Relaxed structures from a DFT study of interstitial Al at the Si core of the basal 90° Shockley partial in SiC (P63mc)

They can include metastable forms and reference structures, such as a clean host or a free molecule. Learned potentials proposed many of the starting structures, and made any amorphous part.

The defect in the dipole's cell (AlC448Si448, charge +2, net moment 1 μB), relaxed in r2SCAN:
897
Lattice="19.5527 -20.1928 -1.5565 17.7566 20.1928 1.5522 0 0 12.3107" pbc="T T T"
Si 8.974 -2.388 -0.185
C 8.89 -5.505 -0.065
C 17.596 -17.966 -0.013
Si 19.388 -17.341 -0.009
C 19.461 -15.449 -0.012
Si 15.95 -14.792 -0.016
Si 21.251 -14.823 -0.012
C 15.971 -12.906 -0.014
C 21.286 -12.921 -0.013
Si 14.208 -12.275 -0.016
Si 19.516 -12.288 -0.013
Si 24.854 -12.313 -0.02
C 14.203 -10.405 -0.016
C 19.521 -10.396 -0.012
C 24.866 -10.398 -0.014
Si 12.428 -9.79 -0.02
Si 17.743 -9.766 -0.012
Si 23.084 -9.759 -0.012
Si 28.434 -9.766 -0.018
C 12.411 -7.919 -0.022
C 17.719 -7.875 -0.01
C 23.075 -7.846 -0.008
C 28.444 -7.831 -0.013
Si 8.883 -7.352 -0.039
Si 14.169 -7.284 -0.014
Si 19.487 -7.244 -0.008
Si 24.856 -7.207 -0.009
Si 30.239 -7.214 -0.019
C 14.128 -5.409 -0.008
C 19.434 -5.353 -0.003
C 24.829 -5.291 -0.003
C 30.269 -5.291 -0.022
Si 10.644 -4.888 -0.02
Si 5.412 -4.813 -0.023
Si 15.871 -4.751 -0.004
Si 21.196 -4.711 -0.002
Si 32.1 -4.704 -0.013
Si 26.617 -4.639 0.002
C 10.653 -3.058 -0.008
C 5.495 -2.927 -0.02
C 15.77 -2.86 0.007
C 21.079 -2.814 0.002
C 32.197 -2.803 -0.018
C 26.564 -2.701 0.017
Si 13.983 -2.256 0.006
Si 3.797 -2.239 0.01
Si 19.254 -2.201 0.005
Si 24.661 -2.133 0.022
Si 30.434 -2.119 -0.019
C 13.779 -0.369 0.032
C 19.041 -0.316 0.011
C 24.337 -0.253 0.027
C 36.025 -0.305 -0.002
C 30.869 -0.242 -0.021
C 4.062 -0.347 0.072
Si 5.938 0.242 0.123
Si 11.985 0.227 0.073
C 28.297 -0.318 1.108
Si 9.404 0.203 1.202
C 8.074 -3.029 1.362
C 8.966 2.094 1.413
C 20.243 -17.981 1.534
C 22.124 -15.466 1.529
C 16.81 -15.434 1.523
Si 23.925 -14.852 1.521
Si 18.593 -14.807 1.525
C 13.322 -12.894 1.522
C 18.625 -12.913 1.525
C 23.955 -12.939 1.521
Si 16.86 -12.281 1.524
Si 22.181 -12.296 1.525
C 11.549 -10.411 1.522
C 16.86 -10.4 1.525
C 22.192 -10.394 1.527
C 27.54 -10.409 1.52
Si 9.772 -9.806 1.515
Si 15.084 -9.778 1.524
Si 20.409 -9.763 1.528
Si 25.761 -9.758 1.524
C 9.764 -7.944 1.506
C 15.062 -7.896 1.524
C 20.391 -7.862 1.531
C 25.763 -7.83 1.529
Si 11.529 -7.326 1.522
Si 16.822 -7.259 1.529
Si 22.166 -7.229 1.531
Si 27.55 -7.192 1.529
C 6.258 -5.457 1.514
C 11.508 -5.466 1.528
C 16.77 -5.374 1.534
C 22.119 -5.33 1.536
C 27.56 -5.257 1.531
Si 8.031 -4.877 1.455
Si 13.24 -4.789 1.53
Si 18.522 -4.729 1.537
Si 23.889 -4.68 1.535
Si 29.397 -4.669 1.532
C 2.896 -2.873 1.541
C 13.165 -2.899 1.544
C 18.408 -2.835 1.544
C 23.777 -2.78 1.54
C 29.477 -2.768 1.53
Si 6.376 -2.359 1.525
Si 11.394 -2.312 1.527
Si 16.602 -2.219 1.548
Si 21.929 -2.178 1.542
Si 33.143 -2.183 1.532
Si 27.683 -2.124 1.464
C 21.685 -0.291 1.546
C 33.413 -0.288 1.533
Si 19.873 0.331 1.547
Si 35.204 0.334 1.542
Si 30.025 0.393 1.473
C 19.705 2.221 1.546
C 30.103 2.284 1.513
C 24.787 2.371 1.549
Si 5.188 2.796 1.544
Si 10.749 2.756 1.516
Si 16.14 2.822 1.549
Si 21.441 2.87 1.546
Si 31.89 2.9 1.525
Al 26.594 3.048 1.469
C 5.251 4.697 1.535
C 10.685 4.659 1.531
C 16.06 4.712 1.544
C 21.385 4.751 1.542
C 31.927 4.778 1.533
C 26.667 4.934 1.537
Si 7.058 5.306 1.508
Si 12.465 5.314 1.54
Si 17.827 5.357 1.543
Si 23.132 5.413 1.54
Si 28.422 5.477 1.531
C 7.078 7.229 1.526
C 12.442 7.226 1.54
C 17.793 7.251 1.542
C 23.114 7.287 1.537
C 28.435 7.333 1.535
Si 10.653 7.851 1.537
Si 16.008 7.869 1.542
Si 21.334 7.892 1.539
Si 26.649 7.917 1.534
C 10.658 9.772 1.541
C 16.005 9.764 1.543
C 21.326 9.767 1.539
C 26.642 9.775 1.53
Si 14.229 10.399 1.543
Si 19.555 10.397 1.541
Si 24.865 10.386 1.534
C 14.253 12.307 1.545
C 19.572 12.286 1.543
C 24.866 12.251 1.531
Si 16.044 12.925 1.545
Si 21.348 12.9 1.54
C 16.102 14.82 1.548
C 21.392 14.78 1.541
Si 17.9 15.447 1.549
C 11.152 -0.423 1.593
C 1.355 -0.318 1.553
C 16.383 -0.333 1.566
Si 3.163 0.302 1.568
Si 14.56 0.284 1.588
Si 24.933 0.554 1.583
C 3.36 2.193 1.551
C 14.373 2.177 1.553
C 18.015 17.344 1.555
Si 16.272 17.99 1.553
C 6.748 -0.524 1.758
Si 27.132 0.686 1.961
C 8.278 -0.529 2.472
Si 8.809 -2.359 2.905
Si 8.882 -7.34 3.041
C 8.879 -5.482 3.018
Si 10.618 -4.832 3.048
C 26.586 -2.623 3.024
C 30.78 -0.244 3.034
Si 7.943 2.717 2.972
C 7.954 4.641 3.026
C 17.584 -17.966 3.064
Si 19.38 -17.341 3.068
C 19.457 -15.449 3.065
Si 15.958 -14.78 3.063
Si 21.247 -14.823 3.065
C 15.977 -12.9 3.063
C 21.283 -12.921 3.063
Si 14.209 -12.28 3.062
Si 19.514 -12.288 3.065
Si 24.856 -12.314 3.057
C 14.205 -10.41 3.062
C 19.52 -10.397 3.066
C 24.867 -10.399 3.062
Si 12.432 -9.795 3.059
Si 17.742 -9.768 3.065
Si 23.086 -9.758 3.066
Si 28.433 -9.765 3.061
C 12.417 -7.929 3.056
C 17.719 -7.876 3.068
C 23.079 -7.842 3.069
C 28.443 -7.83 3.068
Si 14.172 -7.285 3.061
Si 19.487 -7.244 3.07
Si 24.861 -7.2 3.068
Si 30.238 -7.214 3.075
C 14.131 -5.409 3.065
C 19.433 -5.353 3.075
C 24.836 -5.275 3.071
C 30.267 -5.291 3.086
Si 5.412 -4.819 3.063
Si 15.87 -4.749 3.073
Si 21.195 -4.711 3.076
Si 32.096 -4.703 3.074
Si 26.626 -4.61 3.054
C 5.5 -2.942 3.072
C 10.575 -2.939 3.057
C 15.766 -2.856 3.083
C 21.078 -2.815 3.082
C 32.184 -2.799 3.08
Si 3.791 -2.249 3.08
Si 13.974 -2.249 3.088
Si 19.253 -2.2 3.083
Si 24.649 -2.12 3.06
Si 30.411 -2.128 3.076
C 3.978 -0.351 3.111
C 13.692 -0.368 3.143
C 19.039 -0.315 3.085
C 24.269 -0.257 3.104
C 36.029 -0.306 3.087
Si 5.771 0.239 3.146
Si 0.526 0.32 3.099
Si 17.233 0.311 3.093
Si 22.466 0.361 3.104
Si 32.583 0.362 3.052
C 6.072 2.13 3.067
C 11.657 2.119 3.087
C 17.056 2.204 3.086
C 22.306 2.249 3.104
C 27.574 2.212 3.139
C 32.718 2.254 3.069
Si 2.498 2.83 3.093
Si 13.444 2.781 3.092
Si 18.804 2.845 3.085
Si 24.013 2.945 3.093
Si 34.504 2.872 3.073
Si 29.324 2.969 3.054
C 13.372 4.68 3.081
C 18.731 4.731 3.082
C 24.016 4.808 3.091
C 29.29 4.817 3.064
Si 9.757 5.277 3.065
Si 15.149 5.335 3.083
Si 20.486 5.378 3.08
Si 31.073 5.428 3.071
Si 25.771 5.457 3.068
C 9.757 7.208 3.074
C 15.118 7.238 3.082
C 20.457 7.264 3.078
C 25.761 7.317 3.082
Si 7.978 7.86 3.068
Si 13.33 7.858 3.081
Si 18.676 7.88 3.08
Si 23.986 7.911 3.077
Si 29.312 7.924 3.073
C 13.331 9.766 3.082
C 18.67 9.765 3.08
C 23.98 9.773 3.073
Si 11.554 10.414 3.08
Si 16.897 10.398 3.081
Si 22.208 10.394 3.077
C 11.571 12.342 3.084
C 16.92 12.296 3.084
C 22.217 12.271 3.077
Si 13.372 12.944 3.084
Si 18.702 12.917 3.083
Si 23.99 12.869 3.07
C 13.419 14.847 3.088
C 18.758 14.806 3.086
Si 20.544 15.426 3.083
Si 15.234 15.46 3.088
C 15.344 17.359 3.092
Si 18.922 17.977 3.095
Si 11.814 0.218 3.189
Si 27.97 0.618 4.082
Si 8.341 0.212 4.293
C 8.06 -3.009 4.495
C 8.796 2.08 4.503
C 20.237 -17.98 4.607
C 22.122 -15.465 4.602
C 16.808 -15.436 4.603
Si 23.923 -14.851 4.596
Si 18.592 -14.809 4.605
C 13.32 -12.897 4.6
C 18.624 -12.914 4.604
C 23.954 -12.939 4.596
Si 16.859 -12.281 4.604
Si 22.18 -12.297 4.601
C 11.548 -10.417 4.595
C 16.859 -10.4 4.604
C 22.191 -10.395 4.603
C 27.539 -10.411 4.596
Si 9.772 -9.807 4.59
Si 15.084 -9.777 4.601
Si 20.409 -9.763 4.605
Si 25.761 -9.759 4.601
C 9.766 -7.947 4.579
C 15.061 -7.895 4.602
C 20.392 -7.861 4.608
C 25.761 -7.83 4.607
Si 11.528 -7.323 4.586
Si 16.822 -7.259 4.606
Si 22.168 -7.227 4.609
Si 27.544 -7.187 4.604
C 6.259 -5.464 4.595
C 11.507 -5.46 4.581
C 16.769 -5.374 4.611
C 22.123 -5.326 4.613
C 27.534 -5.238 4.61
Si 8.022 -4.869 4.554
Si 13.246 -4.8 4.604
Si 18.521 -4.729 4.614
Si 23.899 -4.677 4.615
Si 29.343 -4.619 4.611
C 2.897 -2.867 4.621
C 13.18 -2.92 4.616
C 18.406 -2.836 4.62
C 23.803 -2.77 4.62
C 29.34 -2.622 4.617
Si 11.414 -2.366 4.627
Si 6.38 -2.3 4.608
Si 16.603 -2.219 4.622
Si 21.929 -2.178 4.622
Si 33.141 -2.183 4.61
C 1.37 -0.319 4.647
C 16.395 -0.333 4.63
C 21.651 -0.298 4.631
C 33.369 -0.285 4.609
Si 14.585 0.286 4.644
Si 19.853 0.329 4.63
Si 35.179 0.336 4.617
Si 30.121 0.52 4.581
C 3.374 2.188 4.635
C 14.388 2.179 4.626
C 19.691 2.22 4.63
C 24.919 2.283 4.624
C 30.163 2.38 4.613
Si 10.679 2.683 4.6
Si 5.208 2.781 4.628
Si 16.147 2.825 4.625
Si 21.422 2.873 4.63
Si 31.922 2.943 4.614
Si 26.614 2.961 4.637
C 10.652 4.619 4.611
C 5.258 4.687 4.615
C 16.064 4.714 4.621
C 21.378 4.755 4.622
C 26.66 4.806 4.605
C 31.943 4.805 4.612
Si 7.065 5.293 4.587
Si 12.448 5.294 4.617
Si 17.829 5.358 4.621
Si 23.121 5.427 4.616
Si 28.424 5.438 4.61
C 7.081 7.221 4.603
C 12.433 7.215 4.618
C 17.795 7.252 4.619
C 23.106 7.294 4.615
C 28.422 7.302 4.61
Si 10.651 7.851 4.614
Si 16.009 7.87 4.62
Si 21.33 7.895 4.617
Si 26.648 7.92 4.61
C 10.657 9.772 4.617
C 16.006 9.764 4.62
C 21.324 9.768 4.616
C 26.644 9.774 4.608
Si 14.23 10.4 4.62
Si 19.554 10.398 4.619
Si 24.867 10.387 4.61
C 14.254 12.308 4.622
C 19.571 12.286 4.621
C 24.867 12.254 4.608
Si 16.044 12.926 4.623
Si 21.347 12.898 4.618
C 16.102 14.822 4.626
C 21.391 14.778 4.62
Si 17.9 15.448 4.626
C 18.015 17.346 4.634
Si 16.271 17.991 4.633
Si 27.376 -2.104 4.66
C 6.597 -0.404 4.688
Si 3.19 0.297 4.67
Si 25.016 0.392 4.657
C 11.023 -0.536 4.837
C 26.747 -0.293 4.96
C 9.482 -0.556 5.513
Si 8.975 -2.387 5.97
C 17.589 -17.967 6.142
Si 19.384 -17.342 6.146
C 19.459 -15.45 6.143
Si 15.946 -14.795 6.141
Si 21.25 -14.824 6.143
C 15.969 -12.908 6.141
C 21.285 -12.922 6.141
Si 14.206 -12.278 6.139
Si 19.515 -12.289 6.142
Si 24.854 -12.313 6.134
C 14.203 -10.407 6.138
C 19.521 -10.397 6.143
C 24.865 -10.4 6.14
Si 12.429 -9.792 6.135
Si 17.743 -9.767 6.142
Si 23.083 -9.761 6.143
Si 28.434 -9.768 6.135
C 12.411 -7.92 6.132
C 17.719 -7.875 6.144
C 23.073 -7.849 6.147
C 28.443 -7.835 6.138
Si 8.883 -7.352 6.115
Si 14.169 -7.285 6.141
Si 19.486 -7.245 6.147
Si 24.854 -7.212 6.148
Si 30.238 -7.217 6.135
C 8.89 -5.505 6.09
C 14.128 -5.409 6.147
C 30.266 -5.294 6.133
Si 10.644 -4.888 6.135
Si 5.412 -4.813 6.132
Si 32.094 -4.703 6.143
C 10.653 -3.058 6.147
C 5.495 -2.928 6.136
C 32.18 -2.797 6.141
Si 30.406 -2.132 6.141
C 30.736 -0.241 6.142
C 11.684 2.119 6.143
Si 7.954 2.721 6.09
C 7.958 4.644 6.125
C 24.015 4.807 6.146
Si 9.758 5.281 6.144
Si 25.767 5.447 6.146
C 25.766 7.305 6.146
Si 7.978 7.859 6.145
Si 29.309 7.917 6.148
Si 23.992 12.866 6.149
C 19.432 -5.354 6.152
C 24.823 -5.298 6.156
Si 15.871 -4.751 6.151
Si 21.193 -4.713 6.154
Si 26.612 -4.655 6.176
C 15.771 -2.859 6.162
C 21.073 -2.817 6.159
C 26.554 -2.729 6.224
Si 13.984 -2.256 6.162
Si 3.797 -2.239 6.165
Si 19.248 -2.201 6.161
Si 24.629 -2.135 6.19
C 13.78 -0.368 6.187
C 4.063 -0.347 6.227
C 19.026 -0.316 6.172
C 24.218 -0.257 6.187
C 36.009 -0.305 6.157
Si 11.986 0.227 6.228
Si 0.509 0.322 6.17
Si 17.217 0.31 6.177
Si 22.446 0.355 6.174
Si 32.559 0.365 6.151
C 6.103 2.139 6.183
C 17.05 2.203 6.169
C 22.32 2.248 6.162
C 27.493 2.336 6.183
C 32.715 2.252 6.153
Si 2.494 2.833 6.167
Si 13.456 2.793 6.155
Si 18.799 2.845 6.168
Si 24.025 2.949 6.151
Si 34.502 2.87 6.158
Si 29.274 2.952 6.163
C 13.377 4.687 6.157
C 18.729 4.731 6.162
C 29.287 4.81 6.154
Si 15.152 5.338 6.158
Si 20.484 5.38 6.16
Si 31.067 5.424 6.152
C 9.758 7.21 6.151
C 15.12 7.24 6.158
C 20.456 7.265 6.158
Si 13.331 7.857 6.156
Si 18.675 7.88 6.159
Si 23.986 7.908 6.151
C 13.333 9.764 6.157
C 18.67 9.766 6.158
C 23.983 9.769 6.15
Si 11.556 10.409 6.157
Si 16.896 10.398 6.159
Si 22.208 10.392 6.154
C 11.577 12.329 6.161
C 16.92 12.296 6.162
C 22.218 12.269 6.155
Si 13.374 12.942 6.162
Si 18.702 12.917 6.161
C 13.423 14.844 6.165
C 18.758 14.807 6.164
Si 20.545 15.429 6.162
Si 15.234 15.461 6.165
C 15.343 17.362 6.169
Si 18.923 17.978 6.176
Si 5.939 0.242 6.278
Si 27.133 0.533 6.569
Si 9.405 0.203 7.357
C 8.074 -3.029 7.517
Si 8.031 -4.877 7.61
C 8.966 2.094 7.569
C 20.243 -17.981 7.687
C 22.124 -15.466 7.683
C 16.81 -15.435 7.679
Si 23.925 -14.852 7.676
Si 18.592 -14.808 7.68
C 13.321 -12.892 7.677
C 18.625 -12.913 7.68
C 23.955 -12.94 7.675
Si 16.86 -12.281 7.678
Si 22.181 -12.298 7.68
C 11.548 -10.413 7.674
C 16.86 -10.4 7.679
C 22.19 -10.397 7.682
C 27.54 -10.411 7.675
Si 9.772 -9.805 7.669
Si 15.084 -9.778 7.678
Si 20.408 -9.765 7.683
Si 25.76 -9.763 7.679
C 9.764 -7.944 7.66
C 15.061 -7.896 7.678
C 20.389 -7.865 7.686
C 25.762 -7.838 7.684
Si 11.529 -7.325 7.677
Si 16.822 -7.259 7.684
Si 22.163 -7.233 7.687
Si 27.552 -7.208 7.684
C 6.258 -5.457 7.668
C 11.508 -5.466 7.683
C 16.769 -5.374 7.689
C 22.113 -5.336 7.692
C 27.562 -5.288 7.689
Si 13.24 -4.789 7.685
Si 18.521 -4.73 7.693
Si 23.882 -4.691 7.694
Si 29.393 -4.68 7.688
C 2.895 -2.873 7.695
C 13.166 -2.899 7.699
C 18.406 -2.836 7.701
C 23.758 -2.791 7.703
C 29.465 -2.774 7.691
Si 6.376 -2.359 7.68
Si 11.394 -2.312 7.682
Si 16.601 -2.219 7.704
Si 21.914 -2.181 7.702
Si 27.663 -2.166 7.707
Si 33.129 -2.184 7.69
C 11.153 -0.423 7.749
C 1.355 -0.319 7.705
C 16.381 -0.333 7.725
C 21.652 -0.296 7.713
C 33.362 -0.287 7.692
Si 3.163 0.302 7.722
Si 14.559 0.284 7.745
Si 19.858 0.329 7.711
Si 35.178 0.335 7.697
Si 29.965 0.399 7.693
Si 24.995 0.558 7.672
C 3.36 2.193 7.705
C 14.371 2.176 7.709
C 19.704 2.221 7.704
C 30.089 2.278 7.69
C 24.886 2.406 7.701
Si 5.188 2.796 7.699
Si 10.749 2.756 7.671
Si 16.137 2.822 7.706
Si 21.439 2.873 7.703
Si 31.876 2.896 7.691
Si 26.626 3.038 7.699
C 5.251 4.697 7.69
C 10.685 4.659 7.686
C 16.059 4.712 7.7
C 21.384 4.754 7.699
C 31.921 4.774 7.691
C 26.655 4.863 7.695
Si 7.058 5.306 7.663
Si 12.465 5.314 7.695
Si 17.825 5.358 7.7
Si 23.129 5.415 7.697
Si 28.425 5.459 7.69
C 7.078 7.229 7.681
C 12.442 7.225 7.696
C 17.792 7.252 7.698
C 23.113 7.286 7.693
C 28.425 7.316 7.688
Si 10.653 7.85 7.692
Si 16.007 7.87 7.698
Si 21.333 7.893 7.695
Si 26.648 7.916 7.688
C 10.658 9.771 7.695
C 16.005 9.764 7.698
C 21.327 9.767 7.694
C 26.642 9.772 7.683
Si 14.229 10.399 7.698
Si 19.555 10.397 7.696
Si 24.865 10.385 7.689
C 24.866 12.249 7.686
C 14.253 12.308 7.701
C 19.573 12.286 7.698
Si 16.043 12.926 7.701
Si 21.348 12.899 7.695
C 16.1 14.822 7.704
C 21.393 14.779 7.697
Si 17.898 15.448 7.704
C 18.01 17.345 7.711
Si 16.265 17.991 7.71
C 28.226 -0.293 7.758
C 6.749 -0.524 7.913
C 8.279 -0.529 8.627
Si 8.81 -2.359 9.061
Si 27.402 0.546 9.127
Si 7.943 2.717 9.127
C 17.591 -17.965 9.217
Si 19.384 -17.34 9.222
C 19.459 -15.448 9.22
Si 15.96 -14.778 9.218
Si 21.249 -14.822 9.22
C 15.979 -12.898 9.218
C 21.284 -12.921 9.219
Si 14.211 -12.276 9.216
Si 19.514 -12.288 9.22
Si 24.856 -12.316 9.213
C 14.206 -10.407 9.216
C 19.52 -10.397 9.221
C 24.867 -10.402 9.218
Si 12.432 -9.793 9.212
Si 17.741 -9.768 9.22
Si 23.083 -9.762 9.221
Si 28.434 -9.77 9.217
C 12.417 -7.928 9.21
C 17.718 -7.877 9.223
C 23.074 -7.85 9.225
C 28.445 -7.839 9.224
Si 8.882 -7.339 9.196
Si 14.172 -7.285 9.216
Si 19.486 -7.246 9.225
Si 24.854 -7.213 9.224
Si 30.238 -7.218 9.23
C 8.879 -5.481 9.173
C 14.131 -5.41 9.22
C 19.431 -5.355 9.231
C 24.825 -5.299 9.226
C 30.267 -5.294 9.24
Si 5.412 -4.818 9.218
Si 10.618 -4.833 9.203
Si 15.87 -4.749 9.229
Si 21.192 -4.714 9.233
Si 26.615 -4.657 9.207
Si 32.094 -4.702 9.23
C 5.5 -2.942 9.227
C 10.576 -2.939 9.212
C 15.766 -2.856 9.239
C 21.073 -2.818 9.243
C 32.181 -2.795 9.238
C 26.56 -2.726 9.174
Si 3.791 -2.249 9.235
Si 13.974 -2.25 9.244
Si 19.251 -2.202 9.242
Si 24.651 -2.134 9.207
Si 30.407 -2.123 9.242
C 36.028 -0.306 9.23
C 24.314 -0.243 9.22
C 30.736 -0.232 9.245
Si 0.526 0.32 9.248
Si 22.492 0.361 9.232
Si 32.557 0.367 9.238
C 6.072 2.13 9.222
C 11.656 2.118 9.243
C 17.055 2.203 9.242
C 22.331 2.25 9.241
C 32.719 2.254 9.226
C 27.503 2.362 9.215
Si 2.499 2.83 9.247
Si 13.444 2.781 9.248
Si 18.803 2.846 9.24
Si 34.503 2.871 9.23
Si 29.289 2.969 9.223
C 7.954 4.641 9.181
C 13.371 4.68 9.237
C 18.73 4.731 9.238
C 24.017 4.81 9.246
C 29.29 4.823 9.225
Si 9.758 5.277 9.22
Si 15.149 5.335 9.239
Si 20.485 5.38 9.237
Si 31.07 5.429 9.23
Si 25.767 5.457 9.241
C 9.758 7.207 9.23
C 15.118 7.238 9.237
C 20.457 7.265 9.234
C 25.765 7.313 9.23
Si 7.978 7.859 9.223
Si 13.33 7.858 9.237
Si 18.676 7.88 9.235
Si 23.986 7.91 9.232
Si 29.31 7.921 9.228
C 13.331 9.766 9.237
C 18.67 9.766 9.235
C 23.981 9.771 9.229
Si 11.554 10.413 9.235
Si 16.897 10.398 9.236
Si 22.208 10.393 9.232
C 11.57 12.341 9.239
C 16.92 12.296 9.238
C 22.217 12.271 9.233
Si 13.37 12.945 9.239
Si 18.702 12.917 9.238
Si 23.991 12.869 9.225
C 13.416 14.849 9.242
C 18.758 14.806 9.24
Si 20.544 15.426 9.238
Si 15.231 15.462 9.243
C 15.335 17.363 9.247
Si 18.922 17.977 9.249
C 3.978 -0.351 9.265
C 13.692 -0.368 9.3
C 19.038 -0.317 9.25
Si 5.771 0.239 9.301
Si 11.814 0.218 9.345
Si 17.232 0.311 9.254
Si 24.037 2.95 9.256
Si 8.341 0.212 10.449
C 26.821 -0.28 10.634
C 11.549 -10.41 10.75
Si 9.772 -9.806 10.746
C 9.765 -7.946 10.734
Si 11.527 -7.323 10.741
C 11.507 -5.46 10.736
Si 8.022 -4.868 10.709
C 8.06 -3.008 10.65
Si 27.38 -2.119 10.738
C 8.795 2.08 10.658
Si 7.066 5.292 10.743
C 20.24 -17.979 10.762
C 22.123 -15.464 10.758
C 16.814 -15.432 10.758
Si 23.924 -14.85 10.751
Si 18.595 -14.807 10.76
C 13.325 -12.887 10.755
C 18.626 -12.913 10.76
C 23.955 -12.939 10.752
Si 16.86 -12.28 10.759
Si 22.181 -12.297 10.757
C 16.859 -10.399 10.76
C 22.191 -10.396 10.76
C 27.539 -10.412 10.753
Si 15.084 -9.776 10.756
Si 20.409 -9.763 10.76
Si 25.761 -9.761 10.757
C 15.06 -7.894 10.758
C 20.392 -7.862 10.764
C 25.761 -7.834 10.762
Si 16.821 -7.259 10.762
Si 22.167 -7.229 10.764
Si 27.546 -7.194 10.761
C 6.259 -5.463 10.75
C 16.769 -5.374 10.767
C 22.123 -5.327 10.769
C 27.538 -5.254 10.762
Si 13.246 -4.8 10.759
Si 18.52 -4.73 10.771
Si 23.898 -4.679 10.767
Si 29.346 -4.621 10.766
C 2.898 -2.867 10.776
C 13.18 -2.921 10.771
C 18.405 -2.837 10.778
C 23.808 -2.766 10.772
C 29.344 -2.626 10.767
Si 11.413 -2.366 10.782
Si 6.38 -2.3 10.763
Si 16.602 -2.219 10.779
Si 21.939 -2.18 10.775
Si 33.153 -2.181 10.764
C 6.596 -0.404 10.843
C 1.371 -0.319 10.798
C 16.395 -0.334 10.788
C 21.697 -0.297 10.78
C 33.405 -0.287 10.754
Si 3.191 0.297 10.823
Si 14.584 0.285 10.801
Si 19.875 0.33 10.783
Si 35.196 0.336 10.765
Si 25.078 0.407 10.782
Si 30.069 0.539 10.807
C 3.374 2.188 10.789
C 14.388 2.179 10.781
C 19.699 2.22 10.777
C 24.939 2.294 10.778
C 30.167 2.392 10.757
Si 10.679 2.683 10.755
Si 5.208 2.781 10.783
Si 16.147 2.825 10.78
Si 21.43 2.872 10.773
Si 31.922 2.944 10.763
Si 26.648 2.978 10.773
C 10.652 4.619 10.766
C 5.258 4.687 10.77
C 16.064 4.714 10.777
C 21.381 4.754 10.774
C 26.658 4.829 10.772
C 31.947 4.809 10.768
Si 12.448 5.294 10.773
Si 17.829 5.359 10.776
Si 23.124 5.427 10.776
Si 28.422 5.453 10.768
C 7.081 7.221 10.759
C 12.434 7.214 10.773
C 17.795 7.252 10.775
C 23.107 7.295 10.77
C 28.422 7.314 10.767
Si 10.652 7.85 10.769
Si 16.009 7.87 10.775
Si 21.33 7.896 10.773
Si 26.648 7.925 10.765
C 10.658 9.77 10.773
C 16.006 9.764 10.775
C 21.324 9.769 10.772
C 26.643 9.778 10.76
Si 14.23 10.4 10.775
Si 19.554 10.398 10.774
Si 24.866 10.389 10.766
C 14.254 12.308 10.776
C 19.571 12.286 10.776
C 24.867 12.255 10.763
Si 16.044 12.926 10.777
Si 21.347 12.899 10.773
C 16.102 14.822 10.779
C 21.391 14.778 10.775
Si 17.9 15.448 10.78
C 18.015 17.346 10.787
Si 16.271 17.99 10.786
C 11.022 -0.536 10.993
C 9.482 -0.556 11.669
Si 27.966 0.529 11.782
C 27.573 2.283 12.227
Si 7.954 2.722 12.246
Si 0.516 0.322 12.324
Si 17.224 0.311 12.33
Si 22.5 0.364 12.318
Si 32.62 0.363 12.298
C 6.102 2.139 12.339
C 11.684 2.119 12.298
C 17.054 2.203 12.322
C 22.315 2.249 12.301
C 32.732 2.256 12.302
Si 2.495 2.834 12.322
Si 13.457 2.793 12.311
Si 18.805 2.844 12.319
Si 24.022 2.944 12.304
Si 34.511 2.874 12.31
Si 29.294 2.993 12.293
C 7.958 4.644 12.281
C 13.377 4.687 12.312
C 18.731 4.73 12.316
C 24.02 4.809 12.302
C 29.297 4.84 12.31
Si 9.758 5.28 12.3
Si 15.152 5.338 12.313
Si 20.486 5.377 12.314
Si 31.074 5.436 12.306
Si 25.772 5.467 12.31
C 9.758 7.21 12.307
C 15.12 7.239 12.313
C 20.457 7.263 12.312
C 25.762 7.324 12.298
Si 7.978 7.859 12.301
Si 13.331 7.857 12.311
Si 18.676 7.88 12.314
Si 23.985 7.914 12.307
Si 29.313 7.926 12.305
C 13.333 9.763 12.312
C 18.67 9.765 12.313
C 23.98 9.775 12.306
Si 11.556 10.408 12.313
Si 16.897 10.398 12.314
Si 22.207 10.394 12.31
C 11.577 12.329 12.317
C 16.92 12.296 12.316
C 22.216 12.271 12.31
Si 13.374 12.941 12.316
Si 18.702 12.917 12.315
Si 23.991 12.867 12.305
C 13.425 14.843 12.318
C 18.758 14.807 12.318
Si 20.545 15.429 12.317
Si 15.237 15.459 12.32
C 15.351 17.358 12.323
Si 18.924 17.978 12.33
